Relaxed structures from a DFT study of P at the coincidence interface of Cu(111) with Ta-terminated trigonal Ta2N(0001)

They can include metastable forms and reference structures, such as a clean host or a free molecule. Learned potentials proposed many of the starting structures, and made any amorphous part.

A periodic cell (Cu91N18PTa36), relaxed in r2SCAN with the first 31 atoms held:
146
Lattice="8.849 2.1896 0 -6.3207 6.5687 0 0 0 24.4581" pbc="T T T"
N 0.414 4.614 19.546
N 3.371 5.349 19.546
N 1.256 7.543 19.546
N -0.437 1.718 19.59
N 2.528 2.434 19.555
N 5.494 3.158 19.59
N -2.545 3.871 19.59
N -4.647 6.081 19.555
N -1.689 6.802 19.555
Ta 1.271 1.219 20.847
Ta 4.208 1.929 20.847
Ta -2.966 5.6 20.847
Ta 7.206 2.64 20.903
Ta -0.844 3.46 20.903
Ta 2.095 4.14 20.853
Ta 4.999 4.837 20.903
Ta 0.005 6.324 20.853
Ta 2.941 7.042 20.853
Cu 0.53 4.938 23.033
Cu 3.032 5.288 23.033
Cu -3.376 7.295 23.031
Cu 1.479 7.28 23.033
Cu 0.284 0.52 23.115
Cu 1.645 2.766 23.072
Cu 4.096 3.133 23.115
Cu -1.868 5.094 23.115
Cu -4.493 5.151 23.072
Cu -0.961 7.4 23.072
Cu -0.794 2.678 23.284
Cu 6.504 2.988 23.284
Cu 5.651 5.271 23.284
Cu 2.995 2.204 0.693
Cu 7.969 2.196 0.734
Cu -0.772 4.344 0.735
Cu 1.771 4.381 0.659
Cu 4.263 4.46 0.746
Cu 0.411 6.54 0.662
Cu -4.606 6.601 0.693
Cu -2.09 6.579 0.704
Cu 2.963 6.641 0.661
Cu 0.499 2.156 0.776
Cu 5.438 2.192 0.791
Cu -3.324 4.466 0.787
Cu -2.081 2.208 0.86
Cu 1.745 5.865 2.732
Cu 3.009 8.065 2.749
Cu -0.77 1.485 2.793
Cu 1.774 1.501 2.768
Cu 4.26 1.483 2.79
Cu -2.059 3.696 2.808
Cu 0.494 3.683 2.767
Cu 3.008 3.69 2.768
Cu 5.518 3.677 2.811
Cu -3.325 5.89 2.796
Cu -0.79 5.86 2.754
Cu 4.254 5.885 2.795
Cu 0.476 8.036 2.76
Cu 0.541 0.792 4.778
Cu 3.039 0.788 4.826
Cu -0.77 2.965 4.813
Cu 1.767 2.987 4.828
Cu 4.288 2.984 4.827
Cu 6.838 2.957 4.789
Cu 0.51 5.144 4.818
Cu 5.548 5.148 4.849
Cu -4.565 5.152 4.847
Cu -2.03 5.153 4.822
Cu -0.751 7.335 4.795
Cu 1.783 7.33 4.802
Cu 3.023 5.16 4.876
Cu 0.502 2.287 6.844
Cu 3.061 2.291 6.846
Cu 5.592 2.261 6.792
Cu 8.196 2.286 6.761
Cu -1.991 6.619 6.826
Cu 0.539 6.598 6.838
Cu -2.002 2.204 6.862
Cu -3.278 4.418 6.874
Cu -0.74 4.415 6.86
Cu -4.519 6.644 6.851
Cu 1.794 4.445 6.978
Cu 4.326 4.457 6.957
Cu 3.046 6.639 6.979
Cu 0.704 8.184 8.647
Cu 4.39 1.542 8.785
Cu 1.757 1.638 8.789
Cu -3.268 5.905 8.835
Cu -2.001 3.621 8.858
Cu -0.748 5.829 8.866
Cu -0.697 1.565 8.977
Cu 0.54 3.731 9.045
Cu 3.141 3.748 9.042
Cu 5.648 3.671 8.985
Cu -5.75 5.994 8.997
Cu 1.776 5.943 9.098
Cu 4.345 5.956 9.073
Cu -0.237 7.496 10.526
Cu 2.922 0.986 10.64
Cu -2.219 4.836 10.848
Cu 0.617 1.048 11.115
Cu 4.53 2.811 11.067
Cu 1.999 3.145 11.138
Cu 5.502 5.018 11.145
Cu -4.553 5.426 11.088
Cu -0.736 3.015 11.167
Cu 7.04 3.008 11.162
Cu 0.479 5.141 11.17
Cu 3.131 5.271 11.22
Cu 1.949 7.387 11.22
P -1.751 6.73 11.722
Ta 2.854 0.739 13.339
Ta -0.423 8.012 13.328
Ta 0.779 2.925 13.383
Ta 3.736 3.662 13.38
Ta 6.705 4.365 13.393
Ta -1.295 5.063 13.419
Ta 1.661 5.821 13.418
Ta 4.594 6.505 13.376
Ta 2.497 8.733 13.391
N -0.454 1.686 14.68
N 2.501 2.421 14.677
N 5.439 3.135 14.663
N -2.573 3.882 14.702
N 0.4 4.615 14.713
N 3.344 5.345 14.694
N -4.656 6.058 14.679
N -1.724 6.813 14.702
N 1.227 7.528 14.697
Ta 1.232 1.209 15.951
Ta 4.186 1.94 15.959
Ta 7.131 2.668 15.954
Ta -0.87 3.393 15.962
Ta 2.085 4.123 15.963
Ta 5.03 4.857 15.958
Ta -2.984 5.587 15.967
Ta -0.023 6.319 15.977
Ta 2.925 7.048 15.962
Ta 5.89 1.46 18.305
Ta 8.841 2.188 18.297
Ta 0.832 2.909 18.299
Ta 3.788 3.64 18.299
Ta 6.732 4.373 18.318
Ta -1.279 5.098 18.304
Ta 1.676 5.832 18.292
Ta 4.63 6.559 18.299
Ta -3.38 7.292 18.295

A slab (Cu91N18PTa36), relaxed in r2SCAN with the first 31 atoms held:
146
Lattice="8.849 2.1896 0 -6.3207 6.5687 0 0 0 35.14" pbc="T T F"
N -0.431 1.711 12.709
N 2.533 2.427 12.674
N 5.499 3.151 12.709
N -2.539 3.864 12.709
N 0.419 4.607 12.664
N 3.376 5.342 12.664
N -4.642 6.074 12.674
N -1.684 6.795 12.674
N 1.262 7.536 12.664
Ta 1.276 1.212 13.966
Ta 4.213 1.922 13.966
Ta 7.211 2.633 14.022
Ta -0.839 3.453 14.022
Ta 2.1 4.133 13.972
Ta 5.005 4.83 14.022
Ta -2.961 5.592 13.966
Ta 0.01 6.317 13.972
Ta 2.946 7.035 13.972
Cu 0.289 0.513 16.234
Cu 1.651 2.758 16.191
Cu 4.101 3.126 16.234
Cu 0.535 4.931 16.152
Cu -4.488 5.143 16.191
Cu -1.862 5.087 16.234
Cu 3.038 5.28 16.152
Cu -3.371 7.288 16.15
Cu 1.484 7.273 16.152
Cu -0.956 7.393 16.191
Cu -0.789 2.671 16.403
Cu 6.509 2.981 16.403
Cu 5.657 5.264 16.403
P 7.173 2.665 4.708
Ta -2.115 2.2 6.464
Ta 0.864 2.935 6.52
Ta 3.761 3.651 6.521
Ta -1.267 5.1 6.503
Ta 1.692 5.798 6.525
Ta -6.304 6.556 6.467
Ta 4.635 6.561 6.505
Ta -3.372 7.29 6.505
Ta -0.438 8.01 6.467
N -0.433 1.687 7.749
N 1.259 7.546 7.749
N 2.528 2.421 7.791
N 5.489 3.152 7.751
N -2.538 3.925 7.796
N 0.417 4.612 7.793
N 3.375 5.344 7.793
N -4.593 6.061 7.796
N -1.718 6.772 7.795
Ta 1.26 1.206 9.031
Ta 4.218 1.938 9.031
Ta 7.163 2.666 9.03
Ta -0.843 3.392 9.034
Ta 5.06 4.854 9.035
Ta 0.001 6.318 9.034
Ta 2.946 7.049 9.034
Ta 2.108 4.126 9.059
Ta -2.95 5.586 9.081
Ta 0.837 2.904 11.399
Ta 3.799 3.633 11.4
Ta 6.742 4.367 11.412
Ta -1.267 5.095 11.405
Ta 1.685 5.829 11.391
Ta 4.638 6.553 11.404
Ta -3.372 7.291 11.397
Ta -0.421 8.024 11.392
Ta 2.529 8.753 11.392
Cu 2.962 2.172 18.296
Cu 7.943 2.169 18.339
Cu -0.8 4.319 18.339
Cu 1.741 4.353 18.256
Cu 4.237 4.429 18.339
Cu 0.381 6.519 18.255
Cu -4.634 6.571 18.297
Cu -2.118 6.552 18.297
Cu 2.936 6.613 18.256
Cu 0.467 2.127 18.389
Cu 5.412 2.167 18.388
Cu -3.347 4.433 18.39
Cu 6.743 4.369 18.467
Cu 1.686 5.825 20.332
Cu -0.83 1.438 20.439
Cu 1.704 1.44 20.412
Cu 4.2 1.434 20.411
Cu 0.439 3.636 20.392
Cu 2.954 3.633 20.372
Cu 5.464 3.631 20.439
Cu -2.104 3.652 20.439
Cu -3.375 5.844 20.412
Cu -0.846 5.823 20.372
Cu 4.205 5.841 20.391
Cu 0.413 8 20.391
Cu 2.95 8.02 20.372
Cu 0.421 5.096 22.438
Cu 2.942 5.09 22.437
Cu 1.687 7.274 22.437
Cu 0.426 0.704 22.471
Cu -0.84 2.904 22.475
Cu 1.685 2.901 22.459
Cu 4.204 2.898 22.472
Cu 6.741 2.894 22.475
Cu -4.639 5.091 22.459
Cu -2.107 5.1 22.472
Cu 5.472 5.093 22.475
Cu -3.373 7.28 22.484
Cu -0.845 7.279 22.46
Cu 0.418 2.17 24.53
Cu 2.942 2.174 24.535
Cu 5.472 2.173 24.53
Cu 8.004 2.167 24.524
Cu -3.374 4.364 24.53
Cu -0.844 4.365 24.523
Cu 1.68 4.364 24.513
Cu 4.204 4.364 24.523
Cu 6.738 4.361 24.531
Cu -4.638 6.548 24.535
Cu 2.945 6.55 24.514
Cu -2.109 6.554 24.535
Cu 0.419 6.552 24.514
Cu -0.849 1.433 26.582
Cu 1.678 1.435 26.589
Cu 4.207 1.437 26.589
Cu -2.111 3.627 26.582
Cu 0.415 3.626 26.579
Cu 2.939 3.627 26.582
Cu 5.468 3.628 26.583
Cu -3.376 5.815 26.59
Cu -0.847 5.817 26.582
Cu 1.679 5.816 26.576
Cu 4.206 5.816 26.581
Cu 0.415 8.004 26.58
Cu 2.944 8.002 26.583
Cu 0.414 0.703 28.626
Cu -0.849 2.893 28.622
Cu 1.678 2.894 28.625
Cu 4.206 2.895 28.625
Cu 6.734 2.894 28.622
Cu -4.641 5.082 28.626
Cu -2.111 5.084 28.625
Cu 0.416 5.083 28.621
Cu 2.942 5.084 28.622
Cu 5.471 5.085 28.623
Cu -3.377 7.273 28.63
Cu -0.848 7.274 28.624
Cu 1.679 7.272 28.622

A slab (Cu91N18PTa36), relaxed in r2SCAN with the first 31 atoms held:
146
Lattice="8.849 2.1896 0 -6.3207 6.5687 0 0 0 35.14" pbc="T T F"
N -0.431 1.711 12.709
N 2.533 2.427 12.674
N 5.499 3.151 12.709
N -2.539 3.864 12.709
N 0.419 4.607 12.664
N 3.376 5.342 12.664
N -4.642 6.074 12.674
N -1.684 6.795 12.674
N 1.262 7.536 12.664
Ta 1.276 1.212 13.966
Ta 4.213 1.922 13.966
Ta 7.211 2.633 14.022
Ta -0.839 3.453 14.022
Ta 2.1 4.133 13.972
Ta 5.005 4.83 14.022
Ta -2.961 5.592 13.966
Ta 0.01 6.317 13.972
Ta 2.946 7.035 13.972
Cu 0.289 0.513 16.234
Cu 1.651 2.758 16.191
Cu 4.101 3.126 16.234
Cu 0.535 4.931 16.152
Cu -4.488 5.143 16.191
Cu -1.862 5.087 16.234
Cu 3.038 5.28 16.152
Cu -3.371 7.288 16.15
Cu 1.484 7.273 16.152
Cu -0.956 7.393 16.191
Cu -0.789 2.671 16.403
Cu 6.509 2.981 16.403
Cu 5.657 5.264 16.403
P -0.422 1.691 4.688
Ta 0.846 2.915 6.444
Ta 6.732 4.371 6.44
Ta 2.528 8.74 6.443
Ta 3.794 3.63 6.528
Ta -4.208 4.375 6.527
Ta -1.271 5.115 6.498
Ta 1.673 5.832 6.534
Ta -3.356 7.283 6.496
Ta -0.436 8.006 6.498
N -0.425 1.692 7.785
N 2.523 2.408 7.786
N 5.488 3.144 7.787
N -2.516 3.883 7.788
N 0.404 4.606 7.788
N 3.373 5.341 7.785
N -4.632 6.084 7.787
N -1.687 6.801 7.781
N 1.252 7.543 7.788
Ta 4.213 1.933 9.05
Ta 2.106 4.124 9.039
Ta 5.057 4.855 9.04
Ta -2.95 5.585 9.05
Ta 2.948 7.046 9.039
Ta 1.27 1.204 9.052
Ta 7.156 2.66 9.056
Ta -0.845 3.401 9.056
Ta -0.002 6.314 9.053
Ta 0.84 2.906 11.4
Ta 3.796 3.633 11.397
Ta 6.741 4.368 11.421
Ta -1.27 5.096 11.402
Ta 1.685 5.828 11.387
Ta 4.64 6.556 11.396
Ta -3.371 7.287 11.393
Ta -0.423 8.022 11.4
Ta 2.53 8.751 11.4
Cu 2.961 2.166 18.295
Cu 7.942 2.162 18.338
Cu -0.802 4.313 18.338
Cu 1.74 4.347 18.254
Cu 4.237 4.423 18.338
Cu -2.12 6.546 18.296
Cu 0.379 6.513 18.254
Cu -4.635 6.565 18.297
Cu 2.935 6.607 18.256
Cu 0.466 2.12 18.388
Cu 5.41 2.161 18.387
Cu -3.349 4.427 18.39
Cu 6.742 4.363 18.467
Cu 1.683 5.814 20.329
Cu -0.833 1.426 20.437
Cu 1.701 1.429 20.41
Cu 4.198 1.423 20.409
Cu -2.107 3.641 20.439
Cu 0.437 3.625 20.389
Cu 2.951 3.623 20.37
Cu 5.462 3.62 20.437
Cu -3.377 5.834 20.412
Cu -0.849 5.813 20.371
Cu 4.202 5.831 20.39
Cu 0.411 7.989 20.388
Cu 2.947 8.009 20.371
Cu 0.418 5.081 22.436
Cu 2.939 5.075 22.435
Cu 1.683 7.259 22.434
Cu 0.423 0.69 22.469
Cu -0.844 2.889 22.473
Cu 1.681 2.887 22.457
Cu 4.2 2.883 22.469
Cu 6.737 2.879 22.472
Cu -4.642 5.076 22.457
Cu -2.111 5.085 22.471
Cu 5.468 5.078 22.473
Cu -3.377 7.266 22.482
Cu -0.849 7.264 22.457
Cu 7.999 2.148 24.52
Cu 0.414 2.152 24.527
Cu 2.938 2.156 24.532
Cu 5.467 2.155 24.527
Cu -3.379 4.346 24.527
Cu -0.848 4.347 24.52
Cu 1.675 4.346 24.511
Cu 4.2 4.346 24.521
Cu 6.733 4.343 24.529
Cu -4.643 6.53 24.532
Cu -2.113 6.536 24.532
Cu 0.414 6.534 24.511
Cu 2.941 6.532 24.511
Cu -0.854 1.413 26.579
Cu 1.673 1.414 26.586
Cu 4.202 1.417 26.586
Cu -2.116 3.607 26.579
Cu 0.41 3.605 26.576
Cu 2.935 3.607 26.579
Cu 5.463 3.607 26.58
Cu -3.381 5.795 26.586
Cu -0.852 5.796 26.579
Cu 1.674 5.795 26.572
Cu 4.201 5.796 26.578
Cu 0.41 7.984 26.577
Cu 2.939 7.982 26.58
Cu 0.409 0.681 28.623
Cu -0.855 2.872 28.619
Cu 1.673 2.872 28.622
Cu 4.201 2.874 28.622
Cu 6.729 2.873 28.619
Cu -4.647 5.061 28.622
Cu -2.117 5.062 28.622
Cu 0.411 5.062 28.618
Cu 2.937 5.062 28.619
Cu 5.466 5.063 28.62
Cu -3.383 7.251 28.627
Cu -0.853 7.252 28.621
Cu 1.674 7.25 28.618

A slab (Cu90N18PTa36), relaxed in r2SCAN with the first 31 atoms held:
145
Lattice="8.849 2.1896 0 -6.3207 6.5687 0 0 0 35.14" pbc="T T F"
N -0.431 1.711 12.709
N 2.533 2.427 12.674
N 5.499 3.151 12.709
N -2.539 3.864 12.709
N 0.419 4.607 12.664
N 3.376 5.342 12.664
N -4.642 6.074 12.674
N -1.684 6.795 12.674
N 1.262 7.536 12.664
Ta 1.276 1.212 13.966
Ta 4.213 1.922 13.966
Ta 7.211 2.633 14.022
Ta -0.839 3.453 14.022
Ta 2.1 4.133 13.972
Ta 5.005 4.83 14.022
Ta -2.961 5.592 13.966
Ta 0.01 6.317 13.972
Ta 2.946 7.035 13.972
Cu 0.289 0.513 16.234
Cu 1.651 2.758 16.191
Cu 4.101 3.126 16.234
Cu 0.535 4.931 16.152
Cu -4.488 5.143 16.191
Cu -1.862 5.087 16.234
Cu 3.038 5.28 16.152
Cu -3.371 7.288 16.15
Cu 1.484 7.273 16.152
Cu -0.956 7.393 16.191
Cu -0.789 2.671 16.403
Cu 6.509 2.981 16.403
Cu 5.657 5.264 16.403
Ta 0.84 2.912 6.502
Ta 3.793 3.643 6.501
Ta 6.741 4.372 6.498
Ta -1.265 5.101 6.502
Ta 1.684 5.832 6.507
Ta 4.635 6.561 6.502
Ta -3.372 7.291 6.501
Ta -0.422 8.023 6.502
Ta 2.526 8.752 6.501
N -0.424 1.695 7.778
N 2.528 2.424 7.777
N 5.479 3.156 7.778
N -2.528 3.882 7.778
N 0.419 4.611 7.779
N 3.373 5.343 7.779
N -4.636 6.074 7.777
N -1.687 6.803 7.777
N 1.263 7.536 7.779
Ta 1.264 1.208 9.038
Ta 4.214 1.937 9.038
Ta 7.162 2.667 9.042
Ta -0.843 3.397 9.042
Ta 2.108 4.127 9.041
Ta 5.056 4.857 9.042
Ta -2.951 5.587 9.038
Ta -0.001 6.315 9.041
Ta 2.949 7.047 9.041
Ta 0.838 2.905 11.396
Ta 3.797 3.634 11.397
Ta 6.742 4.368 11.416
Ta -1.27 5.096 11.397
Ta 1.685 5.827 11.387
Ta 4.641 6.555 11.396
Ta -3.371 7.287 11.389
Ta -0.422 8.023 11.396
Ta 2.53 8.752 11.396
Cu 2.959 2.173 18.295
Cu 7.941 2.169 18.338
Cu -0.803 4.319 18.338
Cu 1.739 4.355 18.257
Cu 4.235 4.429 18.337
Cu 0.38 6.519 18.257
Cu -4.636 6.571 18.295
Cu -2.119 6.553 18.295
Cu 2.933 6.613 18.256
Cu 0.463 2.127 18.39
Cu 5.411 2.169 18.389
Cu -3.348 4.431 18.39
Cu 6.741 4.368 18.465
Cu 1.683 5.827 20.338
Cu -0.838 1.439 20.442
Cu 1.699 1.442 20.407
Cu 4.198 1.436 20.406
Cu -2.105 3.65 20.441
Cu 0.435 3.639 20.393
Cu 2.952 3.636 20.37
Cu 5.464 3.636 20.441
Cu -3.378 5.844 20.407
Cu -0.85 5.823 20.37
Cu 4.202 5.84 20.391
Cu 0.412 8.002 20.39
Cu 2.945 8.022 20.37
Cu 0.415 5.099 22.44
Cu 2.94 5.089 22.44
Cu 1.686 7.28 22.44
Cu 0.421 0.71 22.467
Cu -0.841 2.904 22.483
Cu 1.682 2.905 22.452
Cu 4.204 2.901 22.468
Cu 6.735 2.897 22.484
Cu -4.642 5.093 22.452
Cu -2.111 5.099 22.467
Cu 5.471 5.097 22.484
Cu -3.376 7.283 22.47
Cu -0.847 7.281 22.453
Cu 0.422 2.167 24.538
Cu 2.94 2.177 24.518
Cu 5.462 2.167 24.538
Cu 7.997 2.168 24.529
Cu -3.379 4.37 24.537
Cu -0.848 4.363 24.526
Cu 1.674 4.362 24.512
Cu 4.204 4.364 24.529
Cu 6.735 4.362 24.547
Cu -4.645 6.546 24.518
Cu 2.943 6.546 24.513
Cu -2.11 6.551 24.517
Cu 0.417 6.555 24.512
Cu -0.842 1.438 26.592
Cu 1.691 1.428 26.581
Cu 4.186 1.432 26.581
Cu -2.119 3.641 26.591
Cu 0.422 3.615 26.589
Cu 2.938 3.647 26.573
Cu 5.46 3.621 26.593
Cu -3.378 5.837 26.58
Cu -0.836 5.811 26.572
Cu 1.676 5.819 26.57
Cu 4.21 5.834 26.589
Cu 0.395 8.007 26.59
Cu 2.925 7.999 26.574
Cu 0.428 0.716 28.642
Cu -0.861 2.914 28.619
Cu 1.698 2.883 28.641
Cu 4.199 2.881 28.644
Cu 6.746 2.899 28.62
Cu -4.644 5.117 28.639
Cu -2.131 5.106 28.641
Cu 0.421 5.071 28.613
Cu 2.949 5.105 28.614
Cu 5.46 5.078 28.619
P -3.383 7.279 28.644
Cu -0.876 7.267 28.64
Cu 1.656 7.279 28.615

A slab (Cu90N18PTa36), relaxed in r2SCAN with the first 31 atoms held:
145
Lattice="8.849 2.1896 0 -6.3207 6.5687 0 0 0 35.14" pbc="T T F"
N -0.431 1.711 12.709
N 2.533 2.427 12.674
N 5.499 3.151 12.709
N -2.539 3.864 12.709
N 0.419 4.607 12.664
N 3.376 5.342 12.664
N -4.642 6.074 12.674
N -1.684 6.795 12.674
N 1.262 7.536 12.664
Ta 1.276 1.212 13.966
Ta 4.213 1.922 13.966
Ta 7.211 2.633 14.022
Ta -0.839 3.453 14.022
Ta 2.1 4.133 13.972
Ta 5.005 4.83 14.022
Ta -2.961 5.592 13.966
Ta 0.01 6.317 13.972
Ta 2.946 7.035 13.972
Cu 0.289 0.513 16.234
Cu 1.651 2.758 16.191
Cu 4.101 3.126 16.234
Cu 0.535 4.931 16.152
Cu -4.488 5.143 16.191
Cu -1.862 5.087 16.234
Cu 3.038 5.28 16.152
Cu -3.371 7.288 16.15
Cu 1.484 7.273 16.152
Cu -0.956 7.393 16.191
Cu -0.789 2.671 16.403
Cu 6.509 2.981 16.403
Cu 5.657 5.264 16.403
P -1.687 6.806 4.689
Ta -1.263 5.092 6.442
Ta -3.38 7.293 6.443
Ta -0.415 8.027 6.443
Ta 0.848 2.919 6.527
Ta 3.789 3.66 6.497
Ta 6.732 4.374 6.523
Ta 1.703 5.825 6.504
Ta 4.624 6.546 6.498
Ta 2.529 8.741 6.528
N -0.425 1.694 7.783
N 2.542 2.427 7.786
N 5.466 3.152 7.788
N -2.536 3.891 7.788
N 0.422 4.624 7.788
N 3.374 5.343 7.784
N -4.626 6.063 7.787
N -1.686 6.803 7.783
N 1.259 7.522 7.788
Ta 1.265 1.208 9.035
Ta 7.162 2.666 9.04
Ta -0.843 3.397 9.04
Ta 4.212 1.944 9.052
Ta 2.109 4.128 9.052
Ta 5.055 4.858 9.054
Ta -2.956 5.581 9.052
Ta 0.006 6.313 9.055
Ta 2.949 7.046 9.052
Ta 0.84 2.906 11.395
Ta 3.797 3.635 11.402
Ta 6.742 4.368 11.417
Ta -1.269 5.095 11.402
Ta 1.687 5.827 11.392
Ta 4.64 6.555 11.4
Ta -3.372 7.288 11.393
Ta -0.42 8.024 11.4
Ta 2.53 8.752 11.396
Cu 2.96 2.166 18.296
Cu 7.941 2.162 18.339
Cu -0.802 4.312 18.34
Cu 1.739 4.347 18.255
Cu 4.235 4.424 18.339
Cu -2.12 6.547 18.297
Cu 0.379 6.512 18.254
Cu -4.636 6.565 18.298
Cu 2.934 6.606 18.257
Cu 0.465 2.12 18.39
Cu 5.409 2.162 18.389
Cu -3.348 4.427 18.392
Cu 6.741 4.363 18.468
Cu 1.681 5.814 20.332
Cu -0.836 1.424 20.44
Cu 1.699 1.427 20.413
Cu 4.194 1.423 20.412
Cu -2.108 3.641 20.441
Cu 0.435 3.624 20.392
Cu 2.949 3.622 20.371
Cu 5.459 3.62 20.44
Cu -3.378 5.834 20.414
Cu -0.851 5.813 20.372
Cu 4.201 5.831 20.392
Cu 0.408 7.988 20.39
Cu 2.945 8.008 20.372
Cu 0.415 5.08 22.436
Cu 2.937 5.077 22.435
Cu 1.679 7.26 22.435
Cu 0.421 0.688 22.473
Cu -0.845 2.888 22.477
Cu 1.68 2.885 22.46
Cu 4.196 2.885 22.473
Cu 6.734 2.88 22.476
Cu -4.643 5.08 22.46
Cu -2.113 5.087 22.475
Cu 5.466 5.08 22.477
Cu -3.38 7.267 22.492
Cu -0.855 7.264 22.46
Cu 0.416 2.146 24.529
Cu 7.994 2.145 24.522
Cu 2.935 2.152 24.546
Cu 5.457 2.151 24.529
Cu -0.849 4.346 24.522
Cu 1.674 4.343 24.508
Cu 4.195 4.346 24.523
Cu 6.73 4.342 24.53
Cu -3.381 4.352 24.53
Cu -4.643 6.53 24.546
Cu -2.119 6.537 24.546
Cu 0.408 6.532 24.508
Cu 2.937 6.534 24.508
Cu -0.856 1.415 26.573
Cu 1.69 1.402 26.626
Cu 4.178 1.405 26.626
Cu -2.123 3.607 26.574
Cu 0.408 3.6 26.568
Cu 2.932 3.598 26.582
Cu 5.461 3.603 26.574
Cu -3.384 5.817 26.627
Cu -0.863 5.798 26.582
Cu 1.67 5.794 26.562
Cu 4.2 5.798 26.568
Cu 0.402 7.984 26.568
Cu 2.941 7.986 26.583
Cu 0.379 0.68 28.597
Cu -0.854 2.864 28.62
Cu 1.658 2.895 28.594
Cu 4.209 2.897 28.596
Cu 6.716 2.872 28.62
Cu -4.665 5.04 28.595
Cu -2.107 5.041 28.596
Cu 0.404 5.067 28.618
Cu 2.929 5.058 28.619
Cu 5.466 5.071 28.62
Cu -0.832 7.25 28.593
Cu 1.676 7.25 28.618
